Relaxed structures: P63/mmc Zr3Al3C5(0001) on Cmc21 Si2N2O(010)

9 cells of Zr3Al3C5(0001) on 2 of Si2N2O(010), with [2-1-10] along [001]; the film is strained by +2.1% and −3.3% in the plane and +0.5% along its normal. The learned potential PET-MAD placed the film on the substrate, for up to three pairs of terminations. DFT then relaxed up to 6 Å on each side of the interface, with the rest of the substrate held and the rest of the film rigid, and the same atoms of each slab alone.

The strained slab of P63/mmc Zr3Al3C5(0001) alone (27 Al, 45 C and 27 Zr atoms), relaxed in r2SCAN+rVV10:
99
Lattice="-9.6977 0 0 -4.8488 -8.8743 0 0 0 25.6" pbc="T T F"
Al -12.554 -6.436 6.784
Al -9.322 -6.436 6.784
Al -6.089 -6.436 6.784
Al -10.938 -3.478 6.784
Al -7.705 -3.478 6.784
Al -4.473 -3.478 6.784
Al -9.321 -0.52 6.784
Al -6.089 -0.52 6.784
Al -2.856 -0.52 6.784
C -10.936 -7.474 6.987
C -7.703 -7.474 6.987
C -4.47 -7.474 6.987
C -9.319 -4.516 6.987
C -6.087 -4.516 6.987
C -2.854 -4.516 6.987
C -7.703 -1.558 6.987
C -4.47 -1.558 6.987
C -1.238 -1.558 6.987
Al -10.932 -7.451 8.959
Al -7.7 -7.451 8.959
Al -4.467 -7.451 8.959
Al -9.316 -4.493 8.959
Al -6.083 -4.493 8.959
Al -2.851 -4.493 8.959
Al -7.7 -1.535 8.959
Al -4.467 -1.535 8.959
Al -1.234 -1.535 8.959
C -12.547 -6.468 9.835
C -9.315 -6.468 9.835
C -6.082 -6.468 9.834
C -10.931 -3.51 9.834
C -7.698 -3.51 9.834
C -4.466 -3.51 9.834
C -9.314 -0.552 9.834
C -6.082 -0.552 9.834
C -2.849 -0.552 9.834
Zr -12.551 -8.468 11.271
Zr -9.319 -8.468 11.271
Zr -6.086 -8.468 11.271
Zr -10.935 -5.51 11.271
Zr -7.702 -5.51 11.271
Zr -4.47 -5.51 11.271
Zr -9.319 -2.552 11.271
Zr -6.086 -2.552 11.271
Zr -2.854 -2.552 11.271
C -10.933 -7.462 12.582
C -7.701 -7.462 12.582
C -4.468 -7.462 12.582
C -9.317 -4.504 12.582
C -6.085 -4.504 12.582
C -2.852 -4.504 12.582
C -7.701 -1.545 12.582
C -4.468 -1.545 12.582
C -1.236 -1.545 12.582
Zr -12.549 -6.469 13.974
Zr -9.316 -6.469 13.974
Zr -6.084 -6.469 13.974
Zr -10.933 -3.511 13.974
Zr -7.7 -3.511 13.974
Zr -4.467 -3.511 13.974
Zr -9.316 -0.553 13.974
Zr -6.084 -0.553 13.974
Zr -2.851 -0.553 13.974
C -12.549 -8.434 15.377
C -9.317 -8.434 15.377
C -6.084 -8.434 15.377
C -10.933 -5.476 15.377
C -7.7 -5.476 15.377
C -4.468 -5.476 15.377
C -9.317 -2.518 15.377
C -6.084 -2.518 15.377
C -2.851 -2.518 15.377
Zr -10.934 -7.423 16.594
Zr -7.702 -7.423 16.594
Zr -4.469 -7.423 16.594
Zr -9.318 -4.465 16.594
Zr -6.085 -4.465 16.594
Zr -2.853 -4.465 16.594
Zr -7.702 -1.507 16.594
Zr -4.469 -1.507 16.594
Zr -1.236 -1.507 16.594
C -12.543 -6.495 18.377
C -9.311 -6.495 18.377
C -6.078 -6.495 18.377
C -10.927 -3.537 18.377
C -7.694 -3.537 18.377
C -4.462 -3.537 18.377
C -9.311 -0.579 18.377
C -6.078 -0.579 18.377
C -2.846 -0.579 18.377
Al -12.545 -8.438 18.826
Al -9.312 -8.438 18.826
Al -6.08 -8.438 18.826
Al -10.928 -5.48 18.826
Al -7.696 -5.48 18.826
Al -4.463 -5.48 18.826
Al -9.312 -2.522 18.826
Al -6.08 -2.522 18.826
Al -2.847 -2.522 18.826
